Relaxed point defects in InS (Pnnm)

Each is one defect in a periodic cell, named by the atoms that it adds and removes. Nearby atoms may have rearranged, and its site needn't be the most stable one. Unless it was free, the lattice is the bulk crystal's, which may come from another functional.

Pd in place of one In atom (In23PdS24, charge -2, atomic moments summing to 0.7 μB), loosely relaxed in r2SCAN:
48
Lattice="9.4056 0 3.9635 4.7028 10.6599 0 0 0 11.8906" pbc="T T T"
In 2.896 4.006 1.988
In 6.543 6.497 1.978
S 2.154 1.623 2.11
S 7.202 8.908 2.128
In 0.596 1.199 4.013
In 5.295 1.251 3.979
S 9.324 3.449 3.951
S 4.477 3.632 3.972
S 4.964 6.906 3.983
S 9.699 6.983 3.993
In 4.196 9.304 3.961
In 8.883 9.354 3.961
In 7.774 3.997 5.858
In 2.896 4.076 5.939
In 6.539 6.513 5.944
In 11.308 6.612 5.94
S 7.297 8.924 5.922
S 12.095 8.979 5.904
S 2.181 1.655 5.964
S 6.83 1.658 5.978
In 0.575 1.207 7.9
In 5.222 1.277 7.926
S 9.188 3.593 7.945
S 4.461 3.662 7.917
S 4.943 6.932 7.896
S 9.689 6.983 7.901
In 4.13 9.33 7.917
In 8.867 9.352 7.9
S 7.185 8.914 9.733
S 2.145 1.636 9.795
S 6.802 1.648 9.92
In 7.61 4.018 9.894
In 2.823 4.054 9.869
In 6.443 6.534 9.933
S 12.002 8.932 9.875
In 11.056 6.592 10.028
S 9.181 3.611 11.847
Pd 1.077 1.232 11.903
In 5.238 1.305 11.908
S 4.412 3.697 11.852
S 5.003 7.028 11.936
S 9.556 7.189 11.922
In 4.407 9.575 11.883
In 7.855 10.126 11.877
In 11.116 6.633 13.781
S 6.813 1.667 13.866
In 7.786 3.997 13.945
S 12.118 8.957 13.922

Pd in place of one In atom (In23PdS24, atomic moments summing to 0.8 μB), relaxed in r2SCAN:
48
Lattice="9.4056 0 3.9635 4.7028 10.6599 0 0 0 11.8906" pbc="T T T"
S 1.679 1.597 1.655
In 2.728 3.901 1.878
In 6.461 6.642 1.98
S 7.296 9.01 1.986
S 4.321 3.523 3.846
Pd 9.359 1.517 3.875
S 9.297 3.888 3.938
In 5.359 1.247 3.993
S 4.921 6.995 3.974
S 9.695 7.02 3.972
In 8.877 9.377 3.96
S 2.072 1.637 5.921
S 6.969 1.728 5.905
In 2.888 3.994 5.92
In 7.722 4.161 5.917
In 11.275 6.574 5.934
S 7.316 8.997 5.944
S 12.005 8.981 5.891
In 6.48 6.639 5.951
In 0.557 1.248 7.949
In 9.899 1.247 7.865
In 5.381 1.259 7.921
S 9.2 3.67 7.918
S 4.956 7.017 7.945
S 9.692 6.973 7.917
In 8.922 9.356 7.91
In 13.483 9.368 7.916
S 4.387 3.568 7.953
S 6.921 1.685 9.93
In 7.655 4.1 9.896
In 6.523 6.642 9.917
In 11.195 6.559 9.932
S 7.366 9.009 9.909
S 11.935 8.958 9.902
In 2.853 3.926 9.972
S 1.828 1.62 10.126
S 4.496 3.566 11.939
S 9.206 3.664 11.856
S 9.676 6.976 11.939
S 4.975 7.079 11.882
In 8.901 9.37 11.934
In 13.5 9.386 11.88
In 4.261 9.521 11.851
In 5.453 1.237 11.971
In 7.727 4.18 13.858
In 11.284 6.571 13.902
S 11.981 8.98 13.87
S 7.147 1.696 14.086

Pd in place of one In atom (In23PdS24, charge +2, atomic moments summing to 0.8 μB), loosely relaxed in r2SCAN:
48
Lattice="9.4056 0 3.9635 4.7028 10.6599 0 0 0 11.8906" pbc="T T T"
S 1.653 1.558 1.644
In 2.795 3.802 1.881
In 6.377 6.622 1.985
S 7.293 8.969 1.982
Pd 9.358 1.453 3.874
S 4.396 3.548 3.854
S 4.807 7.009 3.944
In 13.434 9.452 3.936
In 5.457 1.298 3.981
S 9.312 4.501 3.969
S 9.746 6.549 3.954
In 8.598 9.636 3.99
S 2.107 1.621 5.886
S 7.091 1.709 5.871
In 2.908 3.989 5.907
S 11.88 8.984 5.881
In 7.609 4.183 6.027
In 6.283 6.604 5.981
S 7.278 8.928 5.977
In 11.396 6.49 6.057
In 5.431 1.243 7.879
In 9.896 1.277 7.854
S 4.498 3.58 7.888
S 9.2 3.696 7.915
S 9.703 6.965 7.902
In 8.939 9.354 7.911
In 13.424 9.413 7.943
In 0.629 1.26 7.958
S 4.844 7.033 8.022
S 6.946 1.687 9.906
In 2.979 3.861 9.926
In 7.67 4.098 9.906
In 11.184 6.544 9.932
In 6.548 6.656 9.894
S 7.391 9.021 9.904
S 11.89 8.962 9.919
S 1.873 1.601 10.139
S 4.945 7.12 11.847
In 5.441 1.214 11.892
S 9.236 3.664 11.857
In 8.91 9.337 11.933
In 13.469 9.437 11.877
S 4.579 3.567 11.952
S 9.724 6.964 11.98
In 7.68 4.184 13.776
In 11.471 6.509 13.781
S 11.874 9.003 13.901
S 7.335 1.704 14.187

N in place of one S atom (In24NS23, charge +1), loosely relaxed in r2SCAN:
48
Lattice="9.4056 0 3.9635 4.7028 10.6599 0 0 0 11.8906" pbc="T T T"
In 6.387 6.543 1.897
S 2.147 1.626 1.966
In 2.999 3.974 1.977
S 7.287 8.877 2.01
S 4.814 6.926 3.886
In 8.875 9.246 3.929
In 5.26 1.178 3.97
In 0.631 1.345 3.967
In 9.966 1.353 3.955
S 4.479 3.608 3.978
S 9.149 3.774 3.977
N 10.411 7.663 4.271
In 4.698 9.345 4.366
S 11.481 8.7 5.284
S 7.187 8.824 5.823
In 7.539 3.934 5.94
In 6.313 6.421 5.94
S 6.84 1.541 5.971
S 2.181 1.677 5.965
In 2.91 4.075 5.956
In 10.919 6.308 6.007
In 0.607 1.305 7.938
S 4.452 3.661 7.949
S 9.134 3.655 7.902
S 4.884 7.002 7.94
In 8.749 9.395 7.899
In 5.254 1.263 7.954
S 9.573 7.014 8.004
S 12.067 8.98 9.826
S 2.136 1.748 9.937
S 6.843 1.662 9.917
In 7.597 4.056 9.915
In 2.904 4.152 9.945
In 6.46 6.592 9.904
S 7.232 8.986 9.906
In 11.182 6.628 10.017
S 4.862 7.055 11.838
In 5.3 1.245 11.907
S 4.502 3.649 11.884
S 9.185 3.675 11.866
In 8.819 9.368 11.894
In 13.562 9.426 11.852
S 9.721 7.038 12.06
In 7.616 4.064 13.833
S 11.978 9.123 13.753
S 6.847 1.696 13.903
In 11.283 6.773 14.225
In 13.487 9.483 15.741

N in place of one S atom (In24NS23, charge +3), loosely relaxed in r2SCAN:
48
Lattice="9.4056 0 3.9635 4.7028 10.6599 0 0 0 11.8906" pbc="T T T"
In 2.721 4.163 1.873
In 6.716 6.67 1.92
S 2.147 1.706 1.96
S 7.417 9.063 1.973
In 9.373 9.552 3.525
In 0.643 1.18 3.935
In 5.266 1.557 3.859
S 9.252 3.729 3.925
S 4.341 3.877 3.882
In 13.509 9.398 4.069
S 5.566 7.316 4.224
N 8.994 7.832 4.819
S 7.551 8.163 5.393
In 10.662 6.61 5.818
S 2.183 1.435 5.95
S 6.859 1.592 5.862
In 2.761 3.889 5.871
In 7.778 3.87 5.951
S 11.887 8.853 5.965
In 6.152 6.03 6.386
S 4.407 3.651 7.815
In 5.347 1.348 7.865
In 13.421 9.397 7.892
S 9.264 3.59 7.951
S 9.374 6.943 7.98
S 4.716 7.139 8.142
In 9.324 9.397 8.373
S 11.801 8.864 9.798
S 2.117 1.612 9.892
S 6.852 1.723 9.894
In 2.941 3.934 9.895
In 7.64 4.089 9.876
In 10.992 6.408 9.854
S 7.291 9.029 9.875
In 6.505 6.654 10.03
S 9.277 3.7 11.803
In 8.821 9.491 11.839
In 0.574 1.272 11.893
In 9.967 1.297 11.87
In 5.277 1.374 11.876
S 4.422 3.733 11.887
S 9.649 7.059 11.915
In 13.211 9.567 11.888
S 4.98 7.048 12.013
In 11.634 6.537 13.396
S 6.904 1.78 13.816
In 7.752 4.117 13.795
S 11.75 8.951 14.058

N in place of one S atom (In24NS23, charge +2, atomic moments summing to 0.6 μB), loosely relaxed in r2SCAN:
48
Lattice="9.4056 0 3.9635 4.7028 10.6599 0 0 0 11.8906" pbc="T T T"
S 7.343 8.982 1.929
S 2.059 1.682 2.046
In 3.011 4.032 1.989
In 6.358 6.66 1.974
S 4.805 7.066 3.926
In 8.415 9.993 3.921
In 5.48 1.447 3.974
S 4.509 3.727 3.99
S 9.278 4.544 3.957
N 10.008 6.044 3.97
In 13.331 9.26 3.953
S 11.717 8.915 5.842
S 2.039 1.624 5.913
S 7.056 1.761 5.907
In 2.862 4 5.931
In 11.074 6.464 5.928
In 6.293 6.668 5.93
S 7.331 8.951 5.875
In 7.577 4.228 6.067
S 4.51 3.617 7.85
In 5.375 1.27 7.89
In 9.745 1.296 7.938
S 9.191 3.726 7.931
S 9.572 6.977 7.911
In 8.88 9.395 7.886
In 13.299 9.398 7.868
S 4.885 7.044 7.989
S 6.925 1.693 9.896
In 3.097 4.024 9.911
In 7.641 4.109 9.916
In 11.121 6.53 9.913
In 6.518 6.656 9.918
S 11.844 8.946 9.923
S 7.373 9.015 9.939
S 2.105 1.7 9.953
In 0.98 0.73 11.922
In 9.934 1.233 11.935
S 4.578 3.591 11.932
S 9.24 3.657 11.85
S 4.879 6.963 11.862
In 9.053 9.34 11.887
In 13.386 9.375 11.937
In 5.468 1.253 11.952
S 9.611 6.913 11.96
In 7.656 4.225 13.715
In 11.156 6.446 13.931
S 11.738 8.917 13.933
S 7.086 1.77 13.964

N in place of one S atom (In48NS47, charge -1), relaxed in r2SCAN:
96
Lattice="9.4056 -10.6599 0 9.4056 10.6599 0 9.4056 0 11.8906" pbc="T T T"
In 9.992 -9.365 0.002
S 4.909 -3.676 0.004
S 14.323 -3.664 0.003
N 9.815 -3.535 0.002
In 9.085 -1.56 0
In 4.137 -1.275 0.001
In 9.948 1.158 0.001
In 5.288 1.281 0.002
In 14.672 1.267 0.002
S 9.61 6.982 0.004
In 8.836 9.393 0.001
In 10.955 -4.05 1.709
S 7.333 -1.672 1.922
S 11.559 -8.977 1.979
In 7.622 -6.6 1.983
In 12.293 -6.529 1.958
In 15.883 -4.064 1.982
In 6.507 -4.033 1.981
S 11.96 -1.676 1.985
S 16.671 -1.659 1.986
S 6.863 1.643 1.987
S 11.563 1.656 1.978
S 16.256 1.657 1.984
In 7.647 4.046 1.966
In 12.33 4.05 1.978
In 11.178 6.604 1.997
S 11.953 9.008 1.981
S 13.889 -6.971 3.936
S 9.592 -3.682 3.912
In 8.832 -1.283 3.941
In 13.52 -1.282 3.945
S 14.329 -3.675 3.974
In 18.234 -1.273 3.974
In 5.266 1.289 3.952
In 10 1.264 3.956
In 14.676 1.273 3.967
In 19.404 1.272 3.956
S 9.212 3.669 3.961
S 13.905 3.683 3.967
S 18.602 3.667 3.967
S 9.611 6.986 3.99
S 14.326 6.994 3.96
In 13.525 9.387 3.969
In 12.341 -6.599 5.932
In 17.036 -6.605 5.935
In 11.162 -4.058 5.884
S 11.954 -1.659 5.937
S 7.259 -1.643 5.935
S 6.84 1.659 5.938
S 20.973 1.655 5.943
In 15.901 6.613 5.944
In 15.898 -4.046 5.954
S 21.361 -1.659 5.956
S 16.661 -1.642 5.957
S 11.565 1.657 5.95
S 16.243 1.658 5.957
In 12.339 4.062 5.957
In 17.036 4.053 5.951
In 11.162 6.602 6.01
In 14.678 -9.387 7.928
S 13.907 -6.977 7.923
S 18.6 -6.989 7.92
S 9.615 -3.674 7.906
S 14.323 -3.665 7.937
In 8.832 -1.273 7.916
In 13.523 -1.271 7.922
In 22.928 -1.281 7.946
In 9.996 1.276 7.938
In 14.669 1.291 7.944
In 19.405 1.263 7.934
S 18.617 3.667 7.926
S 14.331 6.986 7.922
S 18.998 -3.683 7.983
In 18.235 -1.284 7.95
S 13.888 3.69 7.952
S 16.257 -9.003 9.912
In 17.025 -6.599 9.906
In 15.908 -4.034 9.915
S 11.953 -1.653 9.91
S 21.363 -1.676 9.902
S 16.266 1.645 9.908
S 11.558 1.683 9.915
S 20.967 1.655 9.915
In 17.05 4.048 9.92
In 21.734 4.049 9.91
In 12.291 4.132 9.93
In 15.883 6.599 9.915
In 20.583 6.603 9.901
S 16.674 9.002 9.903
S 16.737 -1.673 9.969
In 20.359 -4.05 10.185
S 18.598 -6.956 11.889
In 22.891 -1.268 11.888
S 18.621 3.617 11.887
S 13.906 3.675 11.889
S 23.319 3.681 11.889

N in place of one S atom (In48NS47, atomic moments summing to 0.7 μB), relaxed in r2SCAN:
96
Lattice="9.4056 -10.6599 0 9.4056 10.6599 0 9.4056 0 11.8906" pbc="T T T"
S 9.188 -6.888 0
S 4.88 -3.678 0.001
S 14.328 -3.676 0.001
N 10.114 -3.372 0.002
In 9.053 -1.466 0.004
In 4.105 -1.272 0.002
In 13.551 -1.268 0
S 4.517 3.662 -0.001
S 9.603 6.99 0.001
In 8.833 9.406 0.001
In 11.114 -4.054 1.836
S 7.358 -1.722 1.903
S 11.542 -8.989 1.974
In 7.608 -6.604 1.997
In 12.33 -6.582 1.965
In 6.442 -4.062 1.993
In 15.895 -4.067 1.985
S 11.973 -1.653 1.965
S 16.668 -1.656 1.985
S 6.871 1.625 1.985
S 11.566 1.646 1.977
S 16.272 1.649 1.98
In 7.641 4.037 1.969
In 12.323 4.049 1.98
In 11.169 6.601 1.99
S 11.938 9.012 1.987
S 13.903 -6.984 3.946
S 9.628 -3.698 3.911
In 8.849 -1.299 3.937
S 14.315 -3.686 3.963
In 13.532 -1.287 3.956
In 18.232 -1.283 3.974
In 5.284 1.274 3.955
In 9.996 1.264 3.956
In 14.686 1.27 3.961
In 19.39 1.272 3.964
S 9.208 3.667 3.96
S 13.91 3.675 3.959
S 18.599 3.673 3.964
S 9.612 6.975 3.99
S 14.305 6.995 3.967
In 13.504 9.392 3.972
In 12.343 -6.614 5.939
In 17.037 -6.605 5.933
In 11.183 -4.069 5.909
In 15.888 -4.051 5.943
S 7.268 -1.652 5.923
S 11.949 -1.659 5.929
S 6.853 1.65 5.936
S 11.563 1.643 5.946
S 16.251 1.648 5.948
S 20.972 1.642 5.941
In 12.34 4.048 5.947
In 17.033 4.051 5.949
In 15.892 6.608 5.946
S 16.669 -1.651 5.968
S 21.354 -1.656 5.963
In 11.181 6.593 5.988
In 14.69 -9.385 7.921
S 13.913 -6.98 7.929
S 18.601 -6.98 7.922
S 9.613 -3.683 7.902
S 14.304 -3.664 7.924
In 8.831 -1.279 7.917
In 13.503 -1.265 7.92
In 18.252 -1.294 7.949
In 22.941 -1.282 7.933
In 9.984 1.278 7.927
In 14.684 1.279 7.933
In 19.401 1.267 7.93
S 13.901 3.681 7.943
S 18.611 3.668 7.924
S 14.32 6.979 7.923
S 19.031 -3.692 7.984
S 16.271 -9.009 9.905
In 17.015 -6.601 9.889
In 15.847 -4.06 9.901
S 11.938 -1.644 9.908
S 21.38 -1.649 9.924
S 16.274 1.627 9.9
S 20.974 1.648 9.907
S 11.542 1.675 9.914
In 17.044 4.039 9.914
In 12.327 4.084 9.925
In 21.728 4.052 9.904
In 15.894 6.598 9.907
In 20.575 6.605 9.904
S 16.67 9.007 9.906
S 16.77 -1.723 9.988
In 20.524 -4.046 10.057
In 19.371 -9.331 11.889
In 19.389 1.205 11.886
In 14.713 1.26 11.889
In 24.098 1.286 11.889
S 18.617 3.632 11.887
S 23.309 3.683 11.887

Co in place of one In atom (CoIn23S24, atomic moments summing to 2 μB), loosely relaxed in r2SCAN:
48
Lattice="9.4056 0 3.9635 4.7028 10.6599 0 0 0 11.8906" pbc="T T T"
S 1.927 1.636 1.886
In 2.86 4.001 1.954
In 6.483 6.591 1.993
S 7.269 8.977 1.98
S 4.398 3.587 3.926
S 9.213 3.627 3.936
In 5.334 1.25 3.968
S 4.926 6.979 3.978
S 9.669 7.018 3.969
In 8.836 9.386 3.963
In 2.878 4.017 5.933
In 7.696 4.072 5.927
In 6.49 6.584 5.945
In 11.266 6.625 5.921
S 7.261 8.969 5.933
S 12.051 9.02 5.874
S 2.079 1.644 5.957
S 6.868 1.69 5.952
In 9.906 1.244 7.94
In 5.293 1.27 7.917
S 4.398 3.617 7.939
S 9.188 3.657 7.937
S 4.929 6.992 7.92
S 9.682 7.011 7.899
In 8.84 9.38 7.904
In 13.507 9.358 7.923
S 6.857 1.67 9.913
In 2.841 3.998 9.916
In 7.605 4.066 9.888
In 6.462 6.597 9.911
In 11.17 6.573 9.921
S 7.285 8.969 9.884
S 11.944 8.959 9.893
S 1.946 1.625 10.015
In 9.907 1.246 11.895
In 5.304 1.27 11.908
Co 0.728 1.582 11.894
S 4.432 3.628 11.877
S 9.171 3.656 11.85
S 9.665 7.021 11.938
S 4.98 7.069 11.906
In 8.822 9.396 11.884
In 13.497 9.366 11.873
In 4.365 9.568 11.885
S 6.878 1.685 13.878
In 7.67 4.073 13.858
In 11.255 6.625 13.901
S 12.05 9.016 13.918

Co in place of one In atom (CoIn23S24, charge +2, atomic moments summing to 3.5 μB), loosely relaxed in r2SCAN:
48
Lattice="9.4056 0 3.9635 4.7028 10.6599 0 0 0 11.8906" pbc="T T T"
S 2.065 1.716 1.887
In 3.038 4.097 1.99
S 7.2 9.038 1.964
In 6.596 6.622 2.077
In 13.134 8.749 3.941
In 8.758 9.43 3.95
In 5.341 1.246 3.985
S 4.499 3.618 3.975
S 9.098 3.8 3.962
S 4.927 6.966 3.952
S 9.597 7.03 3.96
In 4.191 9.358 3.987
In 2.906 4.049 5.939
In 6.459 6.607 5.944
S 7.208 8.996 5.929
S 6.922 1.633 5.955
S 2.117 1.671 5.957
In 7.542 4.052 6.037
In 11.035 6.52 6.01
S 11.902 8.96 6
In 5.349 1.244 7.935
In 9.925 1.284 7.932
S 4.509 3.622 7.897
S 9.224 3.68 7.889
S 4.932 6.963 7.945
In 4.204 9.352 7.868
In 8.764 9.431 7.916
S 9.559 7.024 7.978
In 6.63 6.611 9.806
S 6.922 1.66 9.917
In 7.685 4.049 9.889
In 3.056 4.097 9.895
In 11.178 6.604 9.92
S 11.984 8.979 9.888
S 7.183 9.05 9.889
S 2.063 1.711 10.024
In 5.374 1.22 11.903
In 9.925 1.286 11.89
Co 1.052 2.154 11.897
S 4.558 3.609 11.893
S 9.214 3.683 11.894
S 5.105 6.793 11.878
S 9.558 7.033 11.863
In 8.751 9.435 11.867
In 7.554 4.032 13.768
In 11.051 6.518 13.811
S 11.914 8.947 13.77
S 6.918 1.629 13.902

Co in place of one In atom (CoIn23S24, charge -2, atomic moments summing to 1.9 μB), loosely relaxed in r2SCAN:
48
Lattice="9.4056 0 3.9635 4.7028 10.6599 0 0 0 11.8906" pbc="T T T"
S 2.049 1.658 1.83
In 2.849 3.991 1.963
In 6.448 6.562 1.954
S 7.289 8.945 2.012
In 0.649 1.232 3.869
S 9.24 3.598 3.943
In 5.314 1.269 3.968
S 4.44 3.635 3.951
S 4.948 7.011 3.986
S 9.671 6.995 3.983
In 8.892 9.368 3.955
In 2.906 4.031 5.938
In 7.719 4.059 5.877
In 11.268 6.61 5.948
S 7.3 8.961 5.922
S 11.978 8.981 5.909
S 2.125 1.651 5.953
S 6.831 1.692 5.968
In 6.506 6.574 5.953
In 5.244 1.294 7.923
S 9.167 3.612 7.926
S 4.435 3.67 7.932
S 4.937 7.026 7.915
S 9.637 6.973 7.921
In 8.863 9.364 7.91
In 13.501 9.394 7.876
In 0.632 1.241 8.022
S 6.791 1.658 9.925
In 2.812 4.002 9.905
In 7.605 4.032 9.897
In 6.424 6.572 9.941
In 11.155 6.578 9.917
S 7.286 8.941 9.87
S 11.973 8.956 9.89
S 2.053 1.652 10.057
In 5.193 1.314 11.909
Co 0.66 1.482 11.888
S 9.167 3.624 11.868
S 4.444 3.701 11.861
S 9.613 7.009 11.893
S 4.92 7.061 11.901
In 8.777 9.406 11.892
In 13.476 9.411 11.918
In 4.378 9.688 11.887
S 6.816 1.698 13.859
In 7.698 4.068 13.915
In 11.225 6.623 13.868
S 11.969 8.986 13.882

Co in place of one In atom (CoIn23S24, charge -1, atomic moments summing to 2.7 μB), relaxed in r2SCAN:
48
Lattice="9.4056 0 3.9635 4.7028 10.6599 0 0 0 11.8906" pbc="T T T"
S 2.054 1.678 1.894
In 2.912 4.024 1.97
In 6.444 6.586 1.954
S 7.288 8.96 1.987
In 0.578 1.245 3.92
S 9.162 3.569 3.941
In 5.321 1.243 3.969
S 4.457 3.615 3.954
S 4.932 7 3.978
S 9.658 6.974 3.975
In 8.868 9.356 3.953
In 2.903 4.03 5.934
In 7.671 4.048 5.919
In 11.252 6.61 5.938
S 7.285 8.96 5.925
S 11.992 8.984 5.892
S 2.103 1.655 5.957
S 6.837 1.669 5.974
In 6.488 6.577 5.951
In 5.265 1.266 7.932
S 4.446 3.644 7.921
S 9.173 3.636 7.932
S 4.924 7.007 7.921
S 9.65 6.981 7.915
In 8.846 9.361 7.912
In 13.495 9.38 7.883
In 0.567 1.247 7.986
S 6.83 1.666 9.92
In 2.881 4.03 9.901
In 7.602 4.057 9.899
In 6.424 6.588 9.944
In 11.167 6.579 9.914
S 7.286 8.951 9.883
S 11.965 8.962 9.891
S 2.059 1.672 10.009
In 5.25 1.278 11.898
Co 0.757 1.534 11.897
S 9.165 3.636 11.867
S 4.472 3.669 11.868
S 9.627 6.999 11.9
S 4.919 7.102 11.901
In 8.811 9.391 11.882
In 13.479 9.387 11.91
In 4.324 9.698 11.879
S 6.831 1.681 13.858
In 7.645 4.065 13.873
In 11.222 6.621 13.873
S 11.98 8.989 13.894

Co in place of one In atom (CoIn23S24, charge +1, atomic moments summing to 2.8 μB), loosely relaxed in r2SCAN:
48
Lattice="9.4056 0 3.9635 4.7028 10.6599 0 0 0 11.8906" pbc="T T T"
Co 0.76 1.678 0.05
S 1.958 1.595 1.888
In 2.918 4.033 1.939
In 6.501 6.591 1.999
S 7.231 8.984 1.967
S 4.396 3.577 3.925
S 9.147 3.668 3.929
In 5.333 1.24 3.966
S 4.922 6.973 3.962
S 9.635 7.023 3.968
In 8.792 9.4 3.955
In 2.868 4.016 5.934
In 7.63 4.063 5.942
In 6.465 6.594 5.948
In 11.215 6.615 5.914
S 7.242 8.973 5.934
S 12.052 9.024 5.891
S 2.09 1.639 5.963
S 6.873 1.67 5.952
In 5.31 1.258 7.923
S 4.425 3.612 7.924
S 9.205 3.671 7.891
S 4.921 6.976 7.942
S 9.678 7.026 7.9
In 4.129 9.358 7.884
In 8.815 9.395 7.909
In 9.892 1.259 7.961
In 13.526 9.352 7.951
S 6.89 1.678 9.9
In 2.919 4.026 9.908
In 7.656 4.073 9.878
In 6.506 6.606 9.891
In 11.187 6.582 9.917
S 7.259 9.002 9.901
S 11.936 8.972 9.901
S 1.911 1.677 10.04
In 5.356 1.237 11.902
In 9.893 1.265 11.879
S 4.472 3.601 11.877
S 9.184 3.678 11.872
S 4.995 7.006 11.89
S 9.684 7.032 11.941
In 4.274 9.412 11.884
In 8.815 9.396 11.892
In 7.62 4.06 13.834
S 6.898 1.661 13.885
In 11.229 6.612 13.918
S 12.064 9.018 13.901
